Relaxed point defects in LaCuTeSe (P21/c)

Each is one defect in a periodic cell, named by the atoms that it adds and removes. Nearby atoms may have rearranged, and its site needn't be the most stable one. Unless it was free, the lattice is the bulk crystal's, which may come from another functional.

Se in place of one La atom (Cu12La11Se13Te12, charge -2, atomic moments summing to 0.7 μB), loosely relaxed in r2SCAN+rVV10:
48
Lattice="6.6395 7.8985 -0.024 7.266 0 -7.574 -6.013 7.8985 -7.5261" pbc="T T T"
Se 3.448 7.968 -13.737
La 6.651 12.13 -13.427
Te 3.554 11.173 -13.307
Cu 3.899 13.174 -11.647
Cu 3.943 5.037 -11.531
Se 0.271 10.088 -11.371
Se 1.633 5.696 -11.337
Se 6.899 10.036 -11.303
Cu 4.571 10.663 -10.949
La -0.15 7.635 -9.881
La 6.361 7.634 -9.565
Te 3.302 8.695 -9.623
Te 9.908 8.712 -9.647
La 1.748 11.518 -9.243
La 8.448 11.597 -9.23
Te 4.821 12.734 -9.188
Te 4.888 4.732 -9.108
Cu 3.257 14.533 -8.156
Cu 3.554 6.661 -7.867
Cu 10.228 6.673 -7.918
Se 1.191 6.129 -7.566
Se 1.021 13.805 -7.643
Se 6.709 1.712 -7.54
Se 7.893 6.09 -7.538
Se -0.075 9.637 -7.54
Se 6.608 9.676 -7.538
Cu -2.444 9.488 -7.36
Cu 4.227 9.129 -7.226
Cu 10.995 9.144 -7.246
Te 2.965 3.122 -5.959
La -0.56 4.159 -5.941
La 6.077 4.168 -5.936
Te 2.978 11.006 -5.852
Te 11.199 7.09 -5.508
Te 4.534 7.052 -5.448
La 1.468 8.146 -5.401
La 8.152 8.159 -5.412
Te -1.852 6.9 -4.973
Cu 3.218 5.143 -4.181
Se 0.883 5.728 -3.751
Se 7.533 5.764 -3.795
Se 6.257 10.035 -3.802
Cu 3.978 2.791 -3.55
Cu 3.932 10.566 -3.408
Te 2.728 0.88 -2.299
La 5.708 7.621 -2.116
Te 4.153 4.788 -1.751
La 1.118 3.608 -1.62

Se in place of one La atom (Cu12La11Se13Te12, charge -4, atomic moments summing to 0.7 μB), relaxed in r2SCAN+rVV10:
48
Lattice="6.6395 7.8985 -0.024 7.266 0 -7.574 -6.013 7.8985 -7.5261" pbc="T T T"
La 6.477 12.039 -13.426
Te 3.441 11.138 -13.164
Cu 3.979 5.08 -11.629
Cu 3.785 13.188 -11.646
Se 1.614 5.587 -11.381
Se 0.439 10.182 -11.382
Se 6.87 9.999 -11.305
Cu 4.552 10.651 -10.882
La 0.081 7.642 -9.991
La 6.318 7.567 -9.67
Te 9.892 8.707 -9.676
Te 3.302 8.696 -9.598
Te 4.806 4.783 -9.172
La 1.83 11.563 -9.181
La 8.408 11.569 -9.205
Te 4.887 12.793 -9.221
Cu 10.17 6.702 -7.915
Cu 3.524 6.652 -7.826
Se -4.369 8.634 -7.807
Se 1.173 6.112 -7.558
Se 7.86 6.085 -7.555
Cu -2.048 8.524 -7.603
Se 0.01 9.613 -7.559
Se 6.591 9.688 -7.556
Se 6.245 2.025 -7.466
Cu -3.174 6.278 -7.517
Se 1.142 13.615 -7.343
Cu 4.247 9.111 -7.219
Cu 10.642 9.184 -7.187
Te 2.848 3.209 -5.872
La -0.555 4.178 -5.789
La 6.101 4.344 -5.825
Te 3.007 10.885 -5.782
Te 11.155 7.099 -5.559
Te 4.52 7.105 -5.427
La 1.411 8.068 -5.372
La 8.053 8.16 -5.405
Te -2.013 6.98 -5.288
Cu 3.283 5.262 -4.088
Se 0.949 5.653 -3.654
Cu 4.214 3.046 -3.572
Se 7.487 5.931 -3.577
Se 6.319 9.968 -3.62
Cu 3.985 10.576 -3.368
Te 3.167 0.922 -2.771
La 5.802 7.656 -1.674
Te 4.203 4.816 -1.62
La 1.295 3.464 -1.433

Te in place of one La atom (Cu12La11Se12Te13, charge +1), relaxed in r2SCAN+rVV10:
48
Lattice="6.6395 7.8985 -0.024 7.266 0 -7.574 -6.013 7.8985 -7.5261" pbc="T T T"
La 6.771 12.088 -13.494
Te 3.566 10.906 -13.397
Te 5.224 14.909 -13.049
Te 1.978 8.314 -12.902
Cu 3.927 13.022 -11.739
Cu 3.913 5.086 -11.645
Se 1.618 5.692 -11.34
Se 6.956 10.042 -11.347
Se 0.268 10.177 -11.319
Cu 4.619 10.64 -10.979
La -0.147 7.641 -9.779
La 6.388 7.618 -9.711
Te 3.334 8.72 -9.678
Te 9.975 8.706 -9.651
Te -3.299 8.717 -9.618
Te 4.951 12.689 -9.288
Te 4.915 4.743 -9.218
La 8.461 11.55 -9.184
La 1.894 11.596 -9.162
Cu -2.988 6.613 -7.897
Cu 3.592 6.645 -7.911
Cu 10.265 6.649 -7.932
Se 7.927 6.106 -7.57
Se 0.047 9.671 -7.586
Se 6.608 9.683 -7.563
Se 6.632 1.76 -7.496
Se 1.225 6.127 -7.546
Se 1.269 14.094 -7.505
Cu -2.266 9.13 -7.23
Cu 4.26 9.142 -7.242
Cu 10.94 9.129 -7.219
Te 2.985 3.13 -5.897
La -0.625 4.251 -5.934
La 6.053 4.297 -5.95
Te 2.987 11.019 -5.892
Te 4.558 7.089 -5.483
Te -2.307 7.111 -5.381
La 1.52 8.174 -5.424
La 8.151 8.181 -5.43
Cu 3.288 5.182 -4.131
Se 0.93 5.746 -3.817
Se 7.62 5.753 -3.796
Se 6.3 10.068 -3.794
Cu 3.907 2.751 -3.435
Cu 3.957 10.595 -3.436
La 5.774 7.618 -2.179
Te 4.286 4.751 -1.691
La 1.177 3.672 -1.648

Te in place of one La atom (Cu12La11Se12Te13, charge -1), loosely relaxed in r2SCAN+rVV10:
48
Lattice="6.6395 7.8985 -0.024 7.266 0 -7.574 -6.013 7.8985 -7.5261" pbc="T T T"
Te 2.853 8.394 -13.614
La 6.759 12.104 -13.419
Te 3.591 11.194 -13.269
Te 5.212 14.913 -13.032
Cu 3.936 5.035 -11.557
Cu 3.907 13.2 -11.549
Se 0.305 10.118 -11.354
Se 1.624 5.655 -11.308
Se 6.919 10.01 -11.311
Cu 4.612 10.684 -10.899
La -0.093 7.654 -9.887
La 6.351 7.597 -9.653
Te 3.305 8.709 -9.613
Te 9.95 8.696 -9.622
La 1.784 11.536 -9.206
La 8.453 11.562 -9.21
Te 4.87 12.737 -9.163
Te 4.912 4.707 -9.138
Cu 3.581 6.632 -7.887
Cu 10.242 6.63 -7.911
Cu -3.119 6.666 -7.794
Se 6.695 1.757 -7.567
Se 1.215 6.113 -7.562
Se 7.895 6.073 -7.565
Se 6.616 9.66 -7.554
Se 1.17 13.928 -7.564
Cu -2.408 9.185 -7.465
Se -0.071 9.626 -7.538
Cu 4.245 9.122 -7.228
Cu 10.978 9.114 -7.195
Te 2.982 3.121 -5.924
La -0.593 4.187 -5.936
La 6.072 4.212 -5.913
Te 2.98 10.982 -5.849
Te 4.546 7.053 -5.456
La 1.484 8.123 -5.423
La 8.162 8.143 -5.438
Te -2.06 6.939 -5.176
Cu 3.287 5.165 -4.123
Se 0.932 5.718 -3.781
Se 7.543 5.766 -3.777
Se 6.281 10.043 -3.809
Cu 4.002 2.79 -3.505
Cu 3.951 10.562 -3.4
Te 2.747 0.834 -2.342
La 5.73 7.603 -2.155
La 1.197 3.636 -1.679
Te 4.241 4.758 -1.68

Te in place of one La atom (Cu12La11Se12Te13, charge -3), relaxed in r2SCAN+rVV10:
48
Lattice="6.6395 7.8985 -0.024 7.266 0 -7.574 -6.013 7.8985 -7.5261" pbc="T T T"
La 6.596 12.095 -13.638
Te 3.558 10.892 -13.408
Te 1.929 7.999 -12.461
Cu 4.156 5.124 -11.75
Cu 3.848 12.953 -11.781
Se 1.75 5.564 -11.519
Se 6.961 10.077 -11.41
Se 0.109 10.4 -11.212
Cu 4.615 10.628 -10.964
La 0.02 7.739 -10.046
La 6.371 7.636 -9.77
Te 9.951 8.738 -9.69
Te -3.302 8.692 -9.61
Te 3.383 8.711 -9.507
Te 5.013 12.745 -9.34
Te 4.916 4.776 -9.224
La 1.94 11.589 -9.213
La 8.481 11.565 -9.228
Cu -3.025 6.587 -7.85
Cu 10.165 6.737 -7.917
Cu 3.67 6.646 -7.833
Se 1.295 6.13 -7.653
Se 6.6 1.788 -7.556
Se 7.83 6.142 -7.584
Se 0.042 9.663 -7.625
Se 6.7 9.67 -7.61
Se 1.264 13.886 -7.608
Cu -2.309 9.089 -7.201
Cu 4.376 9.09 -7.15
Cu 10.92 9.162 -7.234
La 6.068 4.236 -5.954
Te 2.954 3.135 -5.879
La -0.492 4.22 -5.95
Te 3.083 10.959 -5.881
Te -1.883 7.046 -5.516
Te 11.072 7.031 -5.486
La 1.487 8.118 -5.489
Te 4.574 7.052 -5.369
La 8.107 8.158 -5.412
Cu 3.281 5.168 -4.097
Se 0.953 5.712 -3.756
Se 7.578 5.757 -3.793
Se 6.316 10.046 -3.782
Cu 3.784 2.792 -3.36
Cu 3.988 10.615 -3.43
La 5.804 7.621 -2.061
La 1.14 3.622 -1.579
Te 4.139 4.847 -1.617

Te in place of one La atom (Cu12La11Se12Te13, charge -2, atomic moments summing to 0.7 μB), relaxed in r2SCAN+rVV10:
48
Lattice="6.6395 7.8985 -0.024 7.266 0 -7.574 -6.013 7.8985 -7.5261" pbc="T T T"
Te 3.138 8.181 -13.585
La 6.662 12.109 -13.413
Te 3.563 11.297 -13.195
Cu 3.922 13.276 -11.566
Cu 3.934 5.003 -11.524
Se 0.293 10.089 -11.376
Se 1.625 5.657 -11.305
Se 6.92 10.026 -11.284
Cu 4.602 10.668 -10.886
La -0.121 7.626 -9.883
La 6.38 7.629 -9.565
Te 3.314 8.701 -9.593
Te 9.935 8.698 -9.63
La 1.769 11.524 -9.254
La 8.471 11.571 -9.204
Te 4.91 4.719 -9.101
Te 4.82 12.774 -9.13
Cu -3.386 6.717 -8.098
Cu 10.269 6.635 -7.911
Cu 3.575 6.654 -7.857
Se 6.756 1.735 -7.551
Se 1.209 6.12 -7.553
Cu -2.354 9.09 -7.552
Se 1.036 13.791 -7.638
Se 7.926 6.085 -7.544
Se -0.068 9.617 -7.535
Se 6.61 9.698 -7.536
Cu 4.243 9.127 -7.204
Cu 11.028 9.135 -7.242
Te 3.006 3.126 -5.97
La -0.578 4.182 -5.919
La 6.118 4.194 -5.924
Te 2.974 10.99 -5.844
Te 11.241 7.1 -5.517
Te 4.554 7.052 -5.44
La 1.479 8.135 -5.393
La 8.164 8.17 -5.446
Te -1.905 6.897 -4.952
Cu 3.259 5.146 -4.165
Se 0.932 5.725 -3.752
Se 7.531 5.807 -3.776
Se 6.272 10.044 -3.8
Cu 4.002 2.804 -3.558
Cu 3.943 10.553 -3.399
Te 2.734 0.868 -2.4
La 5.723 7.619 -2.128
Te 4.194 4.759 -1.732
La 1.158 3.624 -1.647

Te in place of one Cu atom (Cu11La12Se12Te13, charge +1), relaxed in r2SCAN+rVV10:
48
Lattice="6.6395 7.8985 -0.024 7.266 0 -7.574 -6.013 7.8985 -7.5261" pbc="T T T"
Te 3.55 10.88 -13.852
La 6.612 12.148 -13.494
La 1.913 8.158 -13.013
Cu 4.769 9.442 -11.705
Cu 3.829 5.193 -11.646
Se 7.088 10.006 -11.36
Se 1.482 5.732 -11.292
Se 0.303 10.123 -11.326
Te 4.236 11.956 -11.292
La -0.232 7.701 -9.656
Te 9.917 8.764 -9.669
La 6.505 7.662 -9.588
Te 3.318 8.723 -9.599
Te 4.926 4.828 -9.279
La 1.82 11.639 -9.172
La 8.507 11.62 -9.158
Te 4.862 12.926 -8.701
Cu 3.642 6.68 -7.907
Cu 10.237 6.677 -7.94
Cu -3.27 6.904 -7.821
Se 6.577 1.865 -7.631
Se 7.925 6.089 -7.517
Se 1.3 6.172 -7.529
Se 0.066 9.721 -7.531
Se 6.672 9.767 -7.547
Se 1.135 14.025 -7.542
Cu -2.219 9.076 -7.295
Cu 10.91 9.179 -7.244
Cu 4.329 9.251 -7.239
Te 2.976 3.171 -5.861
La 6.036 4.275 -5.932
Te 3.028 11.098 -5.862
La -0.482 4.268 -5.792
Te 11.226 7.172 -5.571
Te 4.653 7.158 -5.527
Te -2.223 7.137 -5.38
La 1.632 8.227 -5.433
La 8.143 8.172 -5.409
Cu 3.348 5.274 -4.169
Se 7.465 5.825 -3.755
Se 1.011 5.859 -3.763
Se 6.26 10.052 -3.798
Cu 3.984 2.808 -3.451
Cu 3.93 10.649 -3.44
Te 2.69 0.881 -2.168
La 5.682 7.657 -2.14
La 1.128 3.72 -1.733
Te 4.24 4.81 -1.718

La in place of one Se atom (Cu12La13Se11Te12, charge +1, atomic moments summing to 0.9 μB), loosely relaxed in r2SCAN+rVV10:
48
Lattice="6.6395 7.8985 -0.024 7.266 0 -7.574 -6.013 7.8985 -7.5261" pbc="T T T"
Te 3.603 10.937 -13.669
La 6.674 12.187 -13.647
La 2.012 8.196 -13.003
La 3.298 13.379 -11.722
Cu 3.863 5.19 -11.639
Se 1.5 5.752 -11.286
Se 6.889 10.135 -11.296
Se 0.26 10.176 -11.324
Cu 4.476 10.506 -11.155
Cu 5.976 12.523 -10.965
La -0.264 7.618 -9.663
Te 9.872 8.74 -9.653
La 6.366 7.711 -9.632
Te 3.269 8.737 -9.623
Te 4.888 4.849 -9.22
La 8.508 11.592 -9.117
La 1.7 11.441 -8.985
Te 4.705 12.702 -8.833
Cu 10.218 6.613 -7.927
Cu 3.574 6.711 -7.859
Cu -3.104 6.781 -7.763
Se 6.557 1.868 -7.614
Se 6.527 9.807 -7.582
Se 1.212 14.094 -7.647
Se 1.232 6.158 -7.504
Se -0.102 9.589 -7.504
Se 7.906 6.099 -7.333
Cu -2.423 9.087 -7.324
Cu 10.814 9.259 -7.266
Cu 4.199 9.188 -7.183
La 5.872 4.231 -5.997
Te 2.885 3.238 -5.873
La -0.648 4.345 -5.843
Te 2.902 11.053 -5.819
Te 11.325 7.279 -5.669
La 8.001 8.425 -5.513
Te 4.592 7.111 -5.422
La 1.464 8.212 -5.356
Te -2.178 7.141 -5.32
Cu 3.244 5.235 -4.119
Se 6.197 10.128 -3.774
Se 0.924 5.81 -3.693
Cu 3.882 2.7 -3.481
Cu 3.852 10.666 -3.399
Te 2.628 0.7 -2.279
La 5.64 7.699 -2.158
Te 4.269 4.771 -1.765
La 1.156 3.673 -1.634

La in place of one Se atom (Cu12La13Se11Te12, charge +3, atomic moments summing to 0.9 μB), loosely relaxed in r2SCAN+rVV10:
48
Lattice="6.6395 7.8985 -0.024 7.266 0 -7.574 -6.013 7.8985 -7.5261" pbc="T T T"
La 6.675 12.178 -13.671
Te 3.589 10.951 -13.575
La 1.988 8.167 -13.037
Cu 3.833 5.173 -11.666
La 3.364 13.443 -11.734
Se 1.474 5.736 -11.305
Se 0.235 10.131 -11.345
Se 6.899 10.119 -11.329
Cu 4.516 10.272 -11.235
Cu 6.092 12.384 -10.864
La -0.26 7.611 -9.663
Te 9.851 8.687 -9.66
La 6.37 7.672 -9.648
Te 3.226 8.693 -9.634
Te 4.916 4.818 -9.273
La 8.566 11.563 -9.108
La 1.598 11.387 -9.004
Te 4.619 12.655 -8.917
Cu 3.582 6.641 -7.898
Cu 10.203 6.587 -7.948
Cu -3.155 6.78 -7.838
Se 6.473 9.839 -7.663
Se 1.175 14.055 -7.681
Se 6.562 1.846 -7.647
Se 1.221 6.125 -7.531
Se -0.159 9.575 -7.5
Se 7.905 6.078 -7.326
Cu -2.488 9.087 -7.337
Cu 10.814 9.301 -7.314
Cu 4.175 9.148 -7.201
La 5.866 4.199 -6.023
Te 2.871 3.22 -5.876
La -0.67 4.342 -5.87
Te 2.881 11.037 -5.858
Te 11.31 7.298 -5.702
La 7.878 8.478 -5.598
Te 4.595 7.094 -5.46
Te -2.204 7.118 -5.391
La 1.475 8.186 -5.391
Cu 3.235 5.237 -4.135
Se 6.162 10.128 -3.799
Se 0.915 5.795 -3.724
Cu 3.873 2.696 -3.489
Cu 3.816 10.618 -3.433
Te 2.601 0.688 -2.313
La 5.621 7.681 -2.193
Te 4.257 4.744 -1.78
La 1.132 3.668 -1.672

La in place of one Se atom (Cu12La13Se11Te12, charge +5), loosely relaxed in r2SCAN+rVV10:
48
Lattice="6.6395 7.8985 -0.024 7.266 0 -7.574 -6.013 7.8985 -7.5261" pbc="T T T"
La 6.701 12.155 -13.737
Te 3.636 10.966 -13.463
La 2.013 8.166 -13.07
Cu 3.858 5.173 -11.701
La 3.22 13.473 -11.734
Se 1.508 5.748 -11.356
Se 6.859 10.105 -11.361
Se 0.307 10.259 -11.367
Cu 4.489 10.532 -10.977
Cu 6.241 12.378 -10.832
La -0.239 7.651 -9.719
La 6.384 7.661 -9.656
Te 3.263 8.626 -9.641
Te 9.8 8.671 -9.611
Te 4.922 4.812 -9.298
La 8.589 11.563 -9.095
Te 4.621 12.661 -9.029
La 1.704 11.263 -8.925
Cu 3.588 6.602 -7.872
Cu 10.181 6.579 -7.932
Cu -3.15 6.797 -7.892
Se 1.198 14.021 -7.778
Se 6.43 9.875 -7.708
Se 6.563 1.809 -7.638
Se 1.211 6.124 -7.558
Se -0.167 9.55 -7.51
Se 7.89 6.062 -7.271
Cu -2.501 9.106 -7.317
Cu 10.81 9.279 -7.275
Cu 4.171 9.11 -7.168
La 5.785 4.179 -6.151
Te 2.855 3.222 -5.868
La -0.664 4.343 -5.873
Te 2.875 11.017 -5.84
La 7.828 8.546 -5.666
Te 11.28 7.234 -5.631
Te -2.189 7.112 -5.447
Te 4.623 7.08 -5.414
La 1.452 8.163 -5.389
Cu 3.235 5.237 -4.121
Se 6.147 10.133 -3.789
Se 0.918 5.777 -3.719
Cu 3.911 2.689 -3.513
Cu 3.808 10.601 -3.417
Te 2.591 0.699 -2.331
La 5.528 7.724 -2.169
Te 4.252 4.735 -1.766
La 1.14 3.661 -1.665

La in place of one Se atom (Cu12La13Se11Te12, charge -1), loosely relaxed in r2SCAN+rVV10:
48
Lattice="6.6395 7.8985 -0.024 7.266 0 -7.574 -6.013 7.8985 -7.5261" pbc="T T T"
Te 3.62 10.94 -13.728
La 6.702 12.162 -13.631
La 2.029 8.214 -12.998
La 3.304 13.364 -11.745
Cu 3.902 5.176 -11.625
Se 1.526 5.74 -11.291
Se 6.861 10.118 -11.284
Se 0.241 10.152 -11.325
Cu 4.413 10.643 -11.091
Cu 5.978 12.567 -10.955
La -0.277 7.614 -9.679
Te 9.883 8.738 -9.659
La 6.343 7.713 -9.63
Te 3.268 8.749 -9.642
Te 4.885 4.834 -9.198
La 8.501 11.587 -9.118
La 1.715 11.467 -9.043
Te 4.697 12.741 -8.817
Cu 10.224 6.622 -7.931
Cu 3.565 6.738 -7.87
Cu -3.082 6.811 -7.72
Se 6.55 1.871 -7.611
Se 6.513 9.803 -7.571
Se 1.229 14.099 -7.63
Se 1.233 6.146 -7.51
Se -0.069 9.595 -7.521
Se 7.906 6.093 -7.358
Cu -2.387 9.1 -7.345
Cu 10.815 9.22 -7.258
Cu 4.164 9.195 -7.203
Te 2.879 3.216 -5.877
La 5.884 4.246 -5.945
La -0.657 4.347 -5.85
Te 2.893 11.052 -5.815
Te 11.337 7.253 -5.659
La 7.97 8.371 -5.495
Te 4.563 7.107 -5.432
Te -2.168 7.142 -5.273
La 1.457 8.205 -5.349
Cu 3.241 5.224 -4.124
Se 6.192 10.122 -3.788
Se 0.923 5.802 -3.692
Cu 3.866 2.7 -3.48
Cu 3.856 10.67 -3.403
Te 2.626 0.694 -2.302
La 5.69 7.66 -2.182
Te 4.261 4.769 -1.758
La 1.145 3.651 -1.641

La in place of one Se atom (Cu12La13Se11Te12, charge +2, atomic moments summing to 0.3 μB), loosely relaxed in r2SCAN+rVV10:
48
Lattice="6.6395 7.8985 -0.024 7.266 0 -7.574 -6.013 7.8985 -7.5261" pbc="T T T"
Te 3.591 10.954 -13.585
La 6.677 12.203 -13.629
La 2.007 8.189 -13.002
La 3.39 13.431 -11.705
Cu 3.849 5.201 -11.649
Se 1.495 5.759 -11.27
Se 6.933 10.139 -11.295
Se 0.254 10.152 -11.312
Cu 4.549 10.362 -11.209
Cu 6.004 12.469 -10.939
Te 9.879 8.734 -9.66
La -0.249 7.616 -9.642
La 6.375 7.704 -9.633
Te 3.25 8.754 -9.613
Te 4.901 4.859 -9.233
La 8.54 11.593 -9.103
La 1.6 11.446 -8.955
Te 4.665 12.656 -8.854
Cu 10.218 6.625 -7.947
Cu 3.576 6.708 -7.866
Cu -3.135 6.764 -7.797
Se 6.57 1.875 -7.615
Se 6.519 9.827 -7.605
Se 1.186 14.096 -7.641
Se 1.23 6.154 -7.499
Se -0.143 9.585 -7.477
Se 7.919 6.101 -7.328
Cu -2.469 9.079 -7.3
Cu 10.823 9.292 -7.293
Cu 4.206 9.183 -7.174
La 5.889 4.23 -5.982
Te 2.889 3.237 -5.868
La -0.653 4.351 -5.842
Te 2.903 11.058 -5.827
Te 11.324 7.315 -5.697
La 7.943 8.452 -5.54
Te -2.179 7.14 -5.351
Te 4.604 7.119 -5.431
La 1.484 8.212 -5.359
Cu 3.247 5.243 -4.12
Se 6.195 10.141 -3.774
Se 0.928 5.813 -3.694
Cu 3.883 2.704 -3.481
Cu 3.853 10.67 -3.403
Te 2.629 0.699 -2.28
La 5.641 7.702 -2.163
Te 4.266 4.764 -1.764
La 1.153 3.681 -1.64

La in place of one Se atom (Cu12La13Se11Te12, charge +4, atomic moments summing to 0.4 μB), loosely relaxed in r2SCAN+rVV10:
48
Lattice="6.6395 7.8985 -0.024 7.266 0 -7.574 -6.013 7.8985 -7.5261" pbc="T T T"
La 6.67 12.175 -13.73
Te 3.629 10.95 -13.507
La 2.001 8.168 -13.071
Cu 3.831 5.175 -11.681
La 3.298 13.458 -11.699
Se 0.3 10.22 -11.365
Se 1.47 5.747 -11.345
Se 6.859 10.113 -11.348
Cu 4.481 10.469 -11.021
Cu 6.148 12.397 -10.878
La -0.236 7.652 -9.698
La 6.372 7.658 -9.646
Te 3.236 8.647 -9.635
Te 9.821 8.686 -9.647
Te 4.895 4.818 -9.284
La 8.557 11.561 -9.096
Te 4.654 12.626 -8.957
La 1.655 11.321 -8.946
Cu 10.191 6.567 -7.957
Cu 3.572 6.623 -7.878
Cu -3.135 6.764 -7.89
Se 6.461 9.829 -7.661
Se 1.196 14.035 -7.745
Se 6.568 1.839 -7.648
Se 1.202 6.128 -7.545
Se -0.16 9.566 -7.502
Se 7.903 6.063 -7.318
Cu -2.494 9.079 -7.323
Cu 10.81 9.299 -7.308
Cu 4.167 9.131 -7.181
La 5.821 4.217 -6.096
Te 2.859 3.212 -5.874
La -0.656 4.33 -5.855
Te 2.874 11.033 -5.847
Te 11.288 7.282 -5.688
La 7.869 8.469 -5.597
Te -2.199 7.104 -5.43
Te 4.591 7.098 -5.434
La 1.462 8.172 -5.387
Cu 3.232 5.228 -4.136
Se 6.159 10.131 -3.787
Se 0.915 5.784 -3.716
Cu 3.913 2.69 -3.517
Cu 3.81 10.609 -3.426
Te 2.626 0.696 -2.32
La 5.572 7.711 -2.189
Te 4.265 4.738 -1.785
La 1.15 3.661 -1.668

La in place of one Te atom (Cu12La13Se12Te11, charge +1), relaxed in r2SCAN+rVV10:
48
Lattice="6.6395 7.8985 -0.024 7.266 0 -7.574 -6.013 7.8985 -7.5261" pbc="T T T"
La 6.587 12.05 -13.531
La 1.819 8.115 -13.385
Te 3.609 10.779 -12.952
Cu 3.742 5.014 -11.841
Cu 3.941 13.077 -11.656
Se 1.418 5.756 -11.438
Se 7.005 10.093 -11.355
Se 0.407 9.873 -11.236
Cu 4.672 10.342 -10.433
La 3.172 7.798 -10.212
La -0.565 7.586 -9.679
La 6.653 7.759 -9.584
Te 9.937 8.752 -9.634
Te 4.867 4.96 -9.409
La 1.922 11.483 -9.173
La 8.511 11.616 -9.233
Te 4.872 12.719 -9.139
Cu 4.361 9.439 -8.103
Cu 10.184 6.703 -7.913
Cu -3.137 6.676 -7.808
Se 6.494 1.96 -7.727
Se 1.45 6.299 -7.734
Cu 3.916 6.971 -7.705
Se 1.177 13.874 -7.672
Se -0.022 9.636 -7.572
Se 7.894 6.051 -7.458
Se 6.742 9.795 -7.512
Cu 10.874 9.182 -7.195
Cu -2.382 9.108 -7.085
Te 3.1 10.979 -6.029
La -0.517 4.339 -5.938
Te 3.022 3.147 -5.788
La 6.13 4.205 -5.795
Te 11.168 7.076 -5.5
La 1.641 8.229 -5.483
La 8.12 8.188 -5.382
Te 4.652 7.021 -5.271
Te -2.244 7.096 -5.331
Cu 3.384 5.15 -4.017
Se 6.274 10.099 -3.855
Se 1.021 5.826 -3.828
Se 7.641 5.728 -3.709
Cu 3.94 10.598 -3.514
Cu 4.009 2.689 -3.375
La 5.693 7.607 -2.211
Te 2.551 0.89 -1.978
La 1.087 3.763 -1.731
Te 4.172 4.724 -1.561

La in place of one Te atom (Cu12La13Se12Te11, charge +3), loosely relaxed in r2SCAN+rVV10:
48
Lattice="6.6395 7.8985 -0.024 7.266 0 -7.574 -6.013 7.8985 -7.5261" pbc="T T T"
La 6.639 12.05 -13.515
La 1.763 8.176 -13.39
Te 3.563 10.868 -13.132
Cu 3.762 5.049 -11.759
Cu 3.939 13.126 -11.627
Se 1.451 5.804 -11.344
Se 7 10.051 -11.308
Se 0.434 9.854 -11.208
Cu 4.813 10.857 -10.914
La 3.193 7.884 -10.253
La -0.619 7.53 -9.692
Te 9.966 8.741 -9.637
La 6.805 7.676 -9.539
Te 4.894 4.985 -9.365
La 8.522 11.58 -9.174
La 1.763 11.536 -9.139
Te 4.804 12.59 -9.049
Cu 10.259 6.672 -7.936
Se 6.483 1.982 -7.766
Cu -3.165 6.682 -7.805
Se 1.36 6.252 -7.72
Cu 3.78 6.728 -7.743
Cu 4.33 9.143 -7.677
Se -0.052 9.604 -7.582
Se 1.18 13.914 -7.625
Se 6.679 9.777 -7.532
Se 7.982 6.015 -7.436
Cu 10.885 9.172 -7.191
Cu -2.406 9.106 -7.097
Te 3.006 11.03 -5.96
La -0.553 4.308 -5.89
Te 3.027 3.148 -5.802
La 6.113 4.234 -5.816
Te 11.193 7.065 -5.503
La 1.645 8.206 -5.523
Te 4.655 7.073 -5.366
La 8.128 8.197 -5.391
Te -2.246 7.111 -5.303
Cu 3.404 5.176 -4.07
Se 1.05 5.819 -3.847
Se 6.275 10.12 -3.836
Se 7.637 5.725 -3.715
Cu 3.933 10.571 -3.522
Cu 4.016 2.678 -3.384
La 5.711 7.625 -2.245
Te 2.543 0.867 -1.985
La 1.162 3.749 -1.733
Te 4.26 4.714 -1.625

La in place of one Te atom (Cu12La13Se12Te11, charge +5), loosely relaxed in r2SCAN+rVV10:
48
Lattice="6.6395 7.8985 -0.024 7.266 0 -7.574 -6.013 7.8985 -7.5261" pbc="T T T"
La 6.737 12.184 -13.597
Te 3.668 11.04 -13.472
La 2.049 8.269 -13.199
Cu 3.904 13.256 -11.778
Cu 3.927 5.302 -11.662
Se 6.905 10.12 -11.43
Se 0.411 9.991 -11.344
Cu 4.749 11.022 -11.19
Se 1.701 6.099 -11.118
La -0.572 7.624 -9.861
La 6.903 7.575 -9.817
Te 9.944 8.788 -9.701
Te 4.891 4.921 -9.26
La 8.287 11.554 -9.284
La 1.685 11.76 -9.31
Te 4.803 12.629 -9.218
La 3.329 7.626 -8.905
Cu 10.288 6.652 -8.019
Cu -3.059 6.715 -7.838
Se 6.588 1.9 -7.733
Se 0.16 9.645 -7.695
Se 6.242 9.574 -7.732
Se 7.99 6.032 -7.599
Se 1.182 6.226 -7.6
Se 1.245 14.075 -7.629
Cu 10.969 9.116 -7.297
Cu -2.265 9.192 -7.279
Cu 3.355 5.25 -7.137
La -0.686 4.377 -5.98
Te 3.039 3.041 -5.925
La 6.213 4.198 -5.924
Cu 4.647 9.473 -5.856
Te 2.829 11.263 -5.823
Te 4.539 6.97 -5.612
Te 11.253 7.115 -5.591
La 8.087 8.201 -5.629
Te -2.083 7.237 -5.388
La 1.517 8.291 -5.389
Cu 3.371 5.106 -4.183
Se 6.23 10.086 -3.969
Se 1.061 5.678 -3.912
Se 7.616 5.875 -3.878
Cu 3.9 10.709 -3.476
Cu 4.042 2.695 -3.44
La 5.75 7.678 -2.246
Te 2.59 0.869 -2.109
Te 4.329 4.78 -1.757
La 1.231 3.669 -1.725
